Relaxed structures from a DFT study of these cases:
- N on O's site with added F near the interface of amorphous Al2O3 on amorphous InGaZnO4
- N on O's site near the interface of amorphous Al2O3 on amorphous InGaZnO4

They can include metastable forms and reference structures, such as a clean host or a free molecule. Learned potentials proposed many of the starting structures, and made any amorphous part.

A periodic cell (Al52FGa20In20NO157Zn20, charge +2), relaxed in r2SCAN:
271
Lattice="11 0 0 0 11 0 0 0 25.6374" pbc="T T T"
Ga 8.32 3.657 0.237
O 7.584 9.501 0.24
O 0.368 9.929 0.32
In 2.541 3.819 0.389
Zn 6.948 0.282 0.685
Zn 3.591 0.437 0.713
O 5.718 7.165 0.678
O 9.183 5.204 0.886
Ga 5.802 5.254 0.999
In 9.445 9.096 0.995
O 5.874 3.212 1.103
In 0.075 6.129 1.102
In 3.651 7.494 1.156
O 1.471 7.709 1.181
O 3.901 5.213 1.278
O 3.088 2.138 1.618
Zn 10.857 2.965 1.62
O 8.953 2.627 1.695
O 0.39 1.046 1.776
O 3.447 9.75 1.809
Zn 1.533 9.584 1.929
O 0.989 4.447 2.142
O 5.954 0.479 2.398
O 9.57 7.53 2.456
O 8.855 10.545 2.494
Ga 5.786 2.315 2.627
O 6.595 5.434 2.741
Zn 8.527 5.73 2.656
Ga 10.392 0.323 3.104
Zn 4.027 4.919 3.212
O 4.172 7 3.182
Ga 2.72 2.073 3.392
O 0.367 9.707 3.532
Zn 8.78 2.813 3.613
O 0.847 6.7 3.746
O 6.142 8.959 3.698
In 4.384 10.073 3.714
O 4.435 2.919 3.841
O 9.711 4.544 3.905
Ga 0.84 4.822 4.017
Ga 10.561 7.986 3.951
In 7.351 10.61 3.972
O 6.961 2.449 4.069
O 2.831 0.463 4.232
In 6.09 6.976 4.184
Zn 2.638 7.144 4.329
O 1.445 2.984 4.351
O 9.967 1.351 4.58
O 2.776 5.192 4.678
O 3.021 8.89 5.037
Zn 1.573 10.198 5.034
O 7.993 6.784 5.091
O 5.677 0.165 5.24
Ga 5.593 2.024 5.328
Zn 0.171 2.575 5.723
In 9.169 5.151 5.825
O 10.487 8.091 5.767
O 8.368 10.112 5.757
O 0.384 4.9 6.023
O 4.985 6.819 6.057
In 2.75 3.963 6.296
F 7.237 1.718 6.463
O 4.236 2.346 6.545
O 6.449 4.372 6.465
In 9.682 0.404 6.697
In 8.559 8.172 6.688
O 0.777 10.719 6.723
N 7.559 4.143 6.926
Zn 0.354 6.667 6.858
In 3.905 8.363 6.882
Zn 2.813 0.917 7.088
O 1.56 2.484 7.175
O 9.812 2.515 7.157
O 4.143 10.407 7.347
In 6.41 10.813 7.497
Zn 5.237 5.757 7.577
O 9.339 6.316 7.615
O 1.805 7.751 7.573
O 6.862 8.738 7.76
O 3.844 4.499 7.996
Ga 0.837 9.344 7.97
O 8.394 0.298 8.385
In 8.038 2.463 8.527
O 10.145 8.945 8.539
Ga 4.387 2.745 8.551
O 6.016 1.867 8.666
In 0.201 3.07 8.792
O 4.256 8.245 8.997
O 3.331 1.195 9.089
Zn 8.377 5.577 9.187
O 6.159 5.907 9.268
Ga 3.909 10.19 9.252
O 2.008 9.768 9.378
O 10.941 1.093 9.453
O 9.27 3.883 9.577
Zn 2.317 7.561 9.574
In 6.345 8.217 9.727
O 5.692 10.373 9.814
O 1.617 3.931 10.003
Zn 1.664 0.575 10.054
Ga 10.017 7.951 10.117
O 8.295 7.197 10.298
In 9.394 0.152 10.421
O 4.519 3.433 10.374
O 0.526 6.946 10.355
Zn 6.03 1.244 10.548
Ga 4.827 5.254 10.473
O 7.959 1.66 10.642
O 3.33 6.402 10.727
Ga 2.841 3.054 11.174
O 9.825 9.364 11.332
In 1.162 5.355 11.625
O 2.171 1.433 11.66
In 9.114 2.981 11.748
O 3.417 9.35 11.803
Ga 4.26 7.517 11.992
O 5.935 8.489 11.979
O 5.503 5.945 12.077
Zn 7.573 6.406 12.084
O 5.192 1.221 12.248
O 10.929 3.687 12.262
O 8.116 4.646 12.438
Zn 4.99 10.333 12.443
O 10.089 1.005 12.5
O 2.825 4.285 12.513
Ga 0.897 1.241 12.957
Ga 9.843 8.971 13.149
O 8.332 7.823 13.282
Ga 2.294 9.105 13.292
O 0.564 8.268 13.421
Zn 4.328 4.89 13.485
O 3.267 7.344 13.495
O 0.537 5.631 13.642
Ga 5.949 2.031 13.675
O 7.818 2.205 13.705
Ga 6.713 8.483 13.834
O 1.52 10.748 13.841
O 5.878 3.835 13.996
Al 0.043 4.003 14.084
Al 7.731 4.104 14.078
O 6.253 10.232 14.079
O 0.86 2.431 14.312
O 9.541 10.003 14.622
Al 0.635 6.992 14.672
In 9.31 1.111 14.79
O 9.408 3.801 14.851
O 7.462 5.625 15.041
O 3.13 9.257 15.061
O 5.732 7.639 15.235
O 4.139 5.715 15.345
Al 3.65 7.532 15.325
O 5.337 1.48 15.368
O 10.209 7.276 15.646
Al 1.952 10.461 15.591
O 1.986 6.787 15.732
Al 6.184 10.961 15.696
O 3.071 3.409 15.773
Al 5.834 5.738 15.853
O 0.673 4.265 16.005
Al 1.399 2.515 16.053
Al 2.454 5.058 16.069
Al 8.639 6.53 16.073
Al 9.847 9.021 16.125
O 7.832 0.342 16.219
O 2.26 1.006 16.277
O 8.179 8.298 16.338
Al 4.601 2.79 16.394
O 0.513 9.68 16.352
O 10.526 1.882 16.477
Al 9.806 3.58 16.677
O 5.753 4.133 16.77
O 5.536 9.773 16.809
Al 6.526 8.255 16.954
O 8.077 2.822 17.247
O 8.936 5.16 17.191
O 3.965 7.68 17.288
O 6.676 6.425 17.373
Al 7.286 4.336 17.63
O 2.76 10.189 17.702
Al 7.91 1.165 17.785
O 2.525 5.215 17.837
O 4.306 1.959 17.908
Al 4.204 9.32 17.87
O 1.548 2.59 18.033
Al 2.653 1.066 18.125
Al 1.026 9.6 18.062
Al 2.746 6.879 18.335
O 10.336 3.527 18.493
O 10.191 9.107 18.497
O 6.495 0.544 18.648
Al 10.9 1.797 18.641
O 1.394 7.966 18.565
Al 1.179 4.307 18.655
O 6.768 8.521 18.726
O 0.884 0.211 18.825
O 9.336 0.824 18.759
O 0.147 5.756 18.9
Al 9.479 5.064 19.214
Al 7.229 6.808 19.161
O 7.485 4.761 19.334
O 8.969 6.853 19.326
Al 10.722 7.452 19.274
Al 5.127 1.531 19.454
Al 9.505 10.303 19.643
O 4.574 9.35 19.651
Al 6.405 9.981 19.805
O 3.362 0.906 19.875
O 3.482 6.744 19.941
O 1.922 4.233 20.337
O 0.47 1.919 20.441
O 6.003 2.813 20.438
O 5.977 6.406 20.363
O 8.023 10.177 20.514
Al 1 0.201 20.713
Al 6.178 4.635 20.779
Al 4.864 7.773 20.757
O 5.589 0.361 20.883
O 9.786 4.722 20.945
O 2.105 9.765 20.858
Al 3.782 10.497 20.942
O 0.129 7.489 21.011
Al 2.979 5.476 21.056
O 10.479 10.354 21.074
Al 1.338 2.989 21.469
O 6.226 8.791 21.48
O 4.413 4.58 21.634
Al 6.62 1.652 21.779
Al 0.083 5.779 21.816
Al 1.703 8.168 21.775
O 3.638 8.209 22.037
Al 7.642 9.598 22.139
O 8.291 2.294 22.191
O 1.849 6.275 22.151
O 7.229 4.838 22.287
Al 8.89 4.119 22.354
O 1.024 0.474 22.539
O 2.729 2.436 22.486
O 0.469 3.963 22.616
O 3.897 10.916 22.766
Al 4.182 3.35 22.882
Al 10.657 10.225 22.866
O 7.055 0.096 23.022
O 9.114 9.055 22.993
O 5.641 2.362 23.109
O 9.863 5.912 23.143
Al 2.5 0.843 23.315
O 0.841 8.872 23.297
O 5.087 6.428 23.642
Al 6.651 5.764 23.689
Al 4.188 7.889 23.659
Al 5.394 10.804 23.726
Al 8.699 1.628 23.81
Al 9.342 7.445 23.778
O 9.328 3.465 24.142
O 10.03 0.487 24.21
O 7.64 7.167 24.231
Al 0.082 3.975 24.298
O 5.403 9.109 24.258
O 4.09 3.438 24.651
O 2.907 8.065 24.838
O 2.184 0.558 24.995
Al 5.713 2.581 24.989
Al 1.126 8.427 25.032
O 7.524 1.923 25.142
O 6.775 4.609 25.067
O 1.085 5.145 25.146
O 5.209 0.765 25.233
O 10.357 7.689 25.23
Al 6.588 8.216 25.224
O 0.569 2.609 25.356
Al 0.472 0.763 25.532

A periodic cell (Al52FGa20In20NO157Zn20, charge +3, net moment 1 μB), relaxed in r2SCAN:
271
Lattice="11 0 0 0 11 0 0 0 25.6374" pbc="T T T"
O 7.548 9.459 0.221
Ga 8.275 3.659 0.325
O 0.302 9.878 0.273
In 2.511 3.843 0.466
Zn 6.912 0.238 0.638
Zn 3.569 0.446 0.712
O 5.675 7.122 0.696
Ga 5.75 5.232 1.008
In 9.392 9.068 1.02
O 5.859 3.174 1.126
O 8.946 5.235 1.141
In 3.55 7.438 1.124
In 10.918 6.09 1.181
O 1.37 7.652 1.178
O 3.86 5.218 1.394
Zn 10.91 2.875 1.635
O 3.097 2.148 1.653
O 9.018 2.576 1.669
O 3.35 9.722 1.66
O 0.414 0.963 1.768
Zn 1.463 9.559 1.893
O 0.918 4.413 2.179
O 5.789 0.309 2.295
O 8.807 10.581 2.435
O 9.569 7.536 2.497
Ga 5.738 2.13 2.562
O 6.312 5.333 2.855
Zn 8.446 5.755 2.991
Ga 10.369 0.261 3.076
O 4.117 7.426 3.145
Zn 4.302 4.731 3.286
Ga 2.792 1.985 3.44
O 0.364 9.685 3.543
Zn 8.783 2.795 3.573
In 4.278 9.759 3.563
O 0.826 6.639 3.786
O 6.168 8.992 3.841
O 7.066 2.043 3.892
O 4.536 2.765 3.872
In 7.263 10.728 3.93
Ga 10.581 7.976 3.978
O 9.726 4.409 4.103
Ga 0.905 4.768 4.053
O 2.898 0.324 4.156
In 5.996 6.997 4.183
Zn 2.635 7.075 4.299
O 1.544 2.945 4.397
O 10.051 1.306 4.588
O 2.951 5.156 4.591
O 8.005 6.567 4.892
O 2.922 8.809 5.116
Zn 1.594 10.203 5.058
Ga 5.706 2.085 5.385
O 5.8 0.227 5.469
O 8.439 9.923 5.481
O 6.287 4.152 5.62
Zn 0.273 2.446 5.752
O 10.454 8.09 5.795
O 0.635 4.95 6.077
In 9.248 4.859 6.067
O 5.043 6.892 6.091
In 2.773 4.036 6.339
In 9.644 0.241 6.428
F 7.454 1.982 6.378
In 8.422 8.015 6.448
O 4.257 2.378 6.575
N 6.947 4.514 6.612
O 0.705 10.717 6.706
Zn 0.39 6.718 6.805
In 3.855 8.351 6.928
Zn 2.897 0.982 7.136
O 9.816 2.947 7.056
O 1.589 2.478 7.216
O 4.051 10.404 7.377
Zn 5.472 5.755 7.534
In 6.352 10.783 7.478
O 9.294 6.297 7.57
O 1.757 7.814 7.661
O 6.95 8.73 7.741
O 3.994 4.574 7.962
Ga 0.849 9.428 8.037
O 8.447 0.327 8.112
In 8.124 2.437 8.432
Ga 4.48 2.803 8.534
O 6.117 1.915 8.622
In 0.208 3.204 8.788
O 10.191 9.156 8.789
O 4.27 8.297 9.037
O 3.418 1.261 9.162
Zn 8.369 5.634 9.226
O 6.22 5.988 9.307
Ga 3.917 10.236 9.286
O 2.017 9.869 9.432
O 10.93 1.242 9.471
O 9.168 3.896 9.536
Zn 2.343 7.619 9.616
In 6.386 8.236 9.72
O 5.769 10.404 9.701
Zn 1.662 0.695 10.047
O 1.694 3.988 9.961
In 9.447 10.936 10.028
O 8.356 7.235 10.347
Ga 10.073 7.983 10.265
O 4.599 3.484 10.351
O 0.578 6.984 10.414
Zn 6.142 1.225 10.511
O 8.103 1.472 10.537
Ga 4.866 5.306 10.473
O 3.362 6.442 10.747
Ga 2.918 3.066 11.122
O 9.848 9.445 11.42
In 1.271 5.391 11.624
O 2.173 1.499 11.681
In 9.108 2.838 11.744
O 3.446 9.394 11.82
Ga 4.299 7.564 12.003
O 5.963 8.547 11.959
O 10.883 3.786 12.117
O 5.543 5.993 12.086
Zn 7.624 6.368 12.102
O 5.268 1.244 12.196
O 8.131 4.578 12.405
O 2.899 4.297 12.465
Zn 5.015 10.372 12.476
O 10.146 1.151 12.777
Ga 0.973 1.336 13.055
Ga 9.858 9 13.21
O 8.36 7.803 13.302
Ga 2.31 9.141 13.301
O 0.591 8.281 13.448
Zn 4.35 4.933 13.483
O 3.288 7.372 13.498
Ga 5.952 2.066 13.659
O 7.817 2.231 13.735
O 0.654 5.605 13.698
Ga 6.742 8.492 13.818
Al 10.974 4.021 13.882
O 1.551 10.796 13.867
O 5.881 3.864 13.999
Al 7.751 4.105 14.069
O 6.274 10.239 14.076
O 0.996 2.659 14.315
Al 0.679 7.002 14.695
O 9.533 9.972 14.699
In 9.318 1.087 14.802
O 9.471 3.898 14.841
O 7.477 5.623 15.042
O 3.157 9.287 15.066
O 5.755 7.655 15.229
O 5.324 1.488 15.339
Al 3.683 7.562 15.324
O 4.155 5.741 15.351
Al 1.978 10.487 15.603
O 10.254 7.269 15.675
Al 6.191 10.98 15.683
O 3.079 3.446 15.823
O 2.018 6.818 15.779
Al 5.849 5.743 15.85
Al 8.679 6.518 16.043
Al 1.401 2.563 16.084
Al 2.499 5.093 16.122
O 7.828 0.36 16.223
Al 9.869 9.008 16.198
O 2.266 1.041 16.276
O 10.545 1.91 16.416
Al 4.617 2.803 16.38
O 0.714 4.299 16.405
O 8.201 8.258 16.367
O 0.55 9.683 16.356
Al 9.848 3.607 16.68
O 5.767 4.136 16.759
O 5.565 9.794 16.811
Al 6.538 8.254 16.952
O 8.092 2.841 17.23
O 8.942 5.182 17.214
O 3.989 7.73 17.286
O 6.647 6.424 17.392
Al 7.293 4.351 17.62
O 2.776 10.223 17.718
Al 7.918 1.188 17.778
O 4.333 1.967 17.894
O 2.606 5.254 17.893
Al 4.233 9.363 17.868
Al 2.684 1.095 18.118
O 1.543 2.538 18.096
Al 1.053 9.619 18.053
Al 2.769 6.931 18.312
O 10.15 9.088 18.421
O 10.301 3.501 18.531
Al 1.137 4.319 18.473
O 1.377 7.977 18.57
O 6.511 0.564 18.66
Al 10.904 1.795 18.706
O 6.776 8.53 18.734
O 9.339 0.818 18.754
O 0.846 0.173 18.873
O 0.118 5.753 18.916
Al 9.45 5.028 19.237
Al 7.213 6.809 19.164
Al 10.693 7.443 19.171
O 7.475 4.769 19.336
Al 5.144 1.558 19.445
O 8.965 6.852 19.394
Al 9.5 10.288 19.619
O 4.581 9.379 19.657
Al 6.412 10.001 19.797
O 3.372 0.944 19.865
O 3.479 6.8 19.927
O 1.845 4.234 20.274
O 5.988 2.834 20.449
O 5.96 6.415 20.373
O 0.423 1.878 20.504
O 8.027 10.18 20.524
Al 0.977 0.166 20.735
Al 6.145 4.645 20.774
Al 4.854 7.79 20.765
O 5.587 0.385 20.882
Al 2.945 5.457 20.915
O 2.142 9.779 20.869
Al 3.809 10.56 20.925
O 9.743 4.648 20.968
O 0.14 7.474 20.983
O 10.492 10.226 21.057
Al 1.329 3.001 21.437
O 6.197 8.806 21.498
O 4.333 4.588 21.609
Al 6.576 1.671 21.811
Al 0.005 5.663 21.835
Al 1.758 8.253 21.815
O 1.735 6.326 21.972
O 3.616 8.156 22.071
Al 7.611 9.613 22.146
O 8.251 2.296 22.237
O 7.168 4.835 22.295
Al 8.806 4.106 22.385
O 2.693 2.421 22.479
O 0.993 0.41 22.556
O 0.52 4.003 22.639
O 3.879 10.912 22.752
Al 4.121 3.378 22.899
Al 10.616 10.194 22.882
O 7 0.088 23.038
O 9.075 9.04 22.994
O 5.601 2.42 23.114
O 9.781 5.929 23.098
Al 2.472 0.826 23.313
O 0.791 8.816 23.291
Al 6.589 5.731 23.71
O 5.014 6.36 23.677
Al 4.15 7.836 23.692
Al 5.349 10.764 23.739
Al 9.261 7.433 23.787
Al 8.68 1.638 23.852
O 9.995 0.476 24.2
O 9.315 3.489 24.176
O 7.568 7.14 24.227
Al 0.086 3.907 24.319
O 5.332 9.072 24.294
O 4.033 3.462 24.676
O 2.812 7.945 24.806
O 2.166 0.516 24.986
Al 5.682 2.594 24.989
Al 1.039 8.342 25.045
O 6.725 4.572 25.08
O 5.175 0.776 25.203
O 7.498 1.92 25.166
O 0.977 5.123 25.213
O 10.266 7.632 25.24
Al 6.535 8.18 25.246
O 0.576 2.551 25.351
Al 0.458 0.707 25.519

A periodic cell (Al52FGa20In20NO157Zn20, charge +4), relaxed in r2SCAN:
271
Lattice="11 0 0 0 11 0 0 0 25.6374" pbc="T T T"
O 7.477 9.384 0.285
Ga 8.215 3.61 0.379
In 2.458 3.804 0.42
O 0.272 9.865 0.353
Zn 6.851 0.176 0.593
Zn 3.452 0.466 0.626
O 5.674 7.118 0.777
Ga 5.671 5.187 0.944
In 10.866 6.088 1.045
In 3.5 7.378 0.999
In 9.359 9.048 1.009
O 8.896 5.235 1.103
O 5.821 3.077 1.151
O 1.369 7.587 1.155
O 3.79 5.201 1.339
O 3.198 9.76 1.558
O 3.066 2.143 1.654
Zn 10.873 2.893 1.74
O 8.966 2.614 1.792
O 0.37 0.966 1.884
Zn 1.349 9.386 2
O 0.876 4.524 2.194
O 5.816 0.201 2.393
O 9.72 7.528 2.449
O 8.796 10.549 2.481
Ga 5.75 2.055 2.601
O 6.149 5.206 2.803
Zn 8.506 5.713 2.896
O 4.059 7.598 3.019
Ga 10.372 0.179 3.18
Zn 4.277 4.564 3.199
In 4.237 9.826 3.33
Ga 2.764 1.94 3.427
Zn 8.782 2.801 3.697
O 0.334 9.599 3.704
In 5.91 7.022 3.84
O 4.542 2.668 3.914
O 7.069 1.992 3.957
Ga 0.961 4.822 4.034
In 7.323 10.649 3.996
O 9.803 4.412 4.107
O 2.934 0.298 4.179
O 0.793 6.838 4.249
Ga 10.193 8.009 4.184
O 7.91 6.814 4.344
Zn 2.715 7.16 4.304
O 5.934 9.101 4.333
O 1.545 2.95 4.368
O 3.002 5.209 4.492
O 9.987 1.122 4.764
O 8.858 9.407 5.107
Zn 1.716 10.136 5.116
O 3.115 8.808 5.24
Ga 5.869 2.051 5.474
O 6.805 4.617 5.63
Zn 0.267 2.26 5.719
O 6.231 0.243 5.798
O 9.914 7.144 6.045
O 0.838 4.912 6.091
In 9.657 4.968 6.072
O 5.664 7.097 6.092
In 2.837 3.958 6.201
In 7.854 7.801 6.196
Zn 0.884 6.864 6.31
F 7.483 2.51 6.447
In 4.779 8.962 6.463
In 9.697 10.718 6.499
O 4.477 2.536 6.609
O 0.68 10.225 6.705
N 6.742 4.962 6.767
O 1.674 2.338 7.059
O 9.996 3.128 7.094
O 7.922 5.428 7.272
Zn 3.098 1.086 7.38
O 4.264 10.616 7.649
Zn 5.014 6.3 7.825
O 1.709 7.532 7.828
O 7.176 8.945 7.765
In 6.46 0.018 7.913
O 3.85 4.777 7.88
O 8.574 0.397 8.023
Ga 1.011 9.188 8.227
In 8.387 2.438 8.436
Ga 4.656 3.114 8.5
O 4.671 8.155 8.582
O 6.248 2.069 8.699
In 0.425 3.225 8.692
O 10.346 9.241 9.002
O 3.309 1.979 9.203
Zn 2.154 6.354 9.315
O 2.198 10.016 9.339
O 0.072 1.301 9.365
O 6.283 6.032 9.415
Ga 3.992 9.668 9.474
O 9.296 3.917 9.626
Zn 8.146 5.402 9.617
In 6.636 8.245 9.742
O 1.708 4.341 9.851
O 5.768 10.332 9.901
Zn 1.85 0.766 9.962
In 9.764 0.065 10.389
O 4.826 3.626 10.359
O 8.439 7.175 10.354
Ga 10.135 7.965 10.354
O 8.178 1.48 10.472
O 3.644 6.58 10.535
O 0.528 6.824 10.494
Zn 6.202 1.463 10.578
Ga 5.057 5.38 10.667
Ga 3.016 3.167 10.877
O 9.747 9.344 11.529
O 2.195 1.674 11.579
O 3.574 9.388 11.621
In 9.158 2.856 11.743
In 1.089 5.317 11.813
Ga 4.358 7.584 11.978
O 6.07 8.514 11.982
O 5.275 1.262 12.181
O 10.226 0.99 12.349
O 10.931 3.662 12.343
O 2.933 4.385 12.293
O 5.582 6.033 12.302
Zn 7.663 6.429 12.292
Zn 5.199 10.36 12.303
O 8.127 4.591 12.362
Ga 0.977 1.35 12.886
Ga 2.35 9.136 13.207
Ga 9.87 9.026 13.316
O 3.259 7.427 13.409
O 8.384 7.822 13.443
Zn 4.322 4.841 13.502
O 0.598 8.311 13.476
O 7.87 2.161 13.623
Ga 5.982 1.994 13.675
O 1.638 10.809 13.697
O 0.449 5.644 13.762
Ga 6.75 8.524 13.891
O 5.904 3.798 13.96
Al 7.729 4.087 14.038
O 6.282 10.274 14.073
Al 10.994 3.988 14.182
O 0.75 2.365 14.369
Al 0.619 7.055 14.742
O 9.555 10.074 14.758
In 9.316 1.156 14.881
O 9.352 3.746 14.89
O 7.468 5.638 14.987
O 3.159 9.294 15.01
O 5.71 7.655 15.224
O 5.311 1.488 15.346
O 4.128 5.734 15.286
Al 3.656 7.568 15.293
Al 1.972 10.511 15.476
O 3.051 3.428 15.727
O 2.01 6.806 15.725
O 10.218 7.333 15.745
Al 6.164 10.978 15.702
Al 5.828 5.761 15.803
O 0.651 4.261 16.005
Al 1.384 2.52 16.083
Al 2.444 5.072 16.066
Al 8.621 6.574 16.052
O 7.787 0.413 16.238
O 2.264 1.018 16.255
O 8.136 8.327 16.326
Al 9.851 9.072 16.302
O 0.588 9.703 16.286
Al 4.583 2.808 16.37
O 10.506 1.899 16.562
Al 9.754 3.591 16.725
O 5.734 4.155 16.712
O 5.528 9.781 16.799
Al 6.496 8.256 16.954
O 8.912 5.19 17.173
O 8.04 2.864 17.293
O 6.655 6.42 17.346
O 3.949 7.697 17.278
Al 7.238 4.391 17.618
O 2.808 10.249 17.737
Al 7.85 1.205 17.815
O 2.498 5.216 17.834
O 4.303 2.009 17.901
Al 4.212 9.329 17.875
O 1.542 2.605 18.022
Al 1.099 9.657 17.981
Al 2.664 1.101 18.117
Al 2.711 6.893 18.309
O 10.114 9.154 18.31
O 10.326 3.563 18.5
O 1.365 8.014 18.501
Al 10.861 1.798 18.6
O 6.442 0.555 18.657
Al 1.146 4.313 18.67
O 6.692 8.514 18.731
O 0.847 0.209 18.788
O 9.283 0.838 18.759
O 0.138 5.803 18.869
Al 9.454 5.115 19.155
Al 7.19 6.811 19.165
Al 10.695 7.505 19.156
O 7.459 4.814 19.323
O 8.944 6.91 19.259
Al 5.106 1.575 19.465
Al 9.447 10.297 19.589
O 4.532 9.366 19.666
Al 6.348 9.997 19.806
O 3.34 0.971 19.872
O 3.417 6.733 19.927
O 0.404 1.902 20.386
O 1.813 4.218 20.383
O 5.939 6.413 20.384
O 5.995 2.838 20.463
O 7.976 10.146 20.491
Al 0.934 0.196 20.669
Al 4.805 7.774 20.737
Al 6.181 4.647 20.806
O 5.55 0.39 20.892
O 9.772 4.809 20.879
O 0.078 7.63 20.901
O 2.088 9.797 20.852
Al 3.748 10.562 20.916
O 10.428 10.318 21.017
Al 2.893 5.47 21.055
Al 1.161 2.973 21.493
O 6.143 8.8 21.505
O 4.342 4.609 21.679
Al 10.932 5.989 21.664
Al 1.654 8.214 21.745
Al 6.589 1.675 21.827
O 3.56 8.125 22.028
O 1.686 6.257 22.098
Al 7.569 9.613 22.128
O 8.281 2.298 22.274
O 7.261 4.812 22.295
Al 9.022 4.114 22.358
O 0.926 0.486 22.488
O 2.581 2.504 22.55
O 0.028 3.631 22.654
O 3.81 10.937 22.748
Al 10.581 10.235 22.829
Al 4.09 3.363 22.912
O 6.956 0.078 23.029
O 9.034 9.067 22.988
O 5.569 2.388 23.127
O 9.806 5.96 23.056
Al 2.391 0.853 23.283
O 0.754 8.878 23.273
Al 4.121 7.838 23.637
Al 6.622 5.683 23.695
Al 9.25 7.45 23.748
Al 5.299 10.76 23.707
O 5.068 6.408 23.776
Al 8.678 1.668 23.899
O 9.984 0.482 24.249
O 7.584 7.098 24.247
O 5.296 9.069 24.284
O 9.22 3.48 24.359
Al 10.995 3.809 24.367
O 4.016 3.425 24.697
O 2.776 7.961 24.752
O 2.057 0.522 24.947
Al 5.654 2.547 24.997
Al 1.015 8.39 25.003
O 6.655 4.514 25.09
O 0.947 5.056 25.147
O 5.124 0.73 25.217
O 7.458 1.845 25.212
O 10.26 7.647 25.204
Al 6.484 8.117 25.209
O 0.525 2.536 25.488
Al 0.391 0.688 25.586
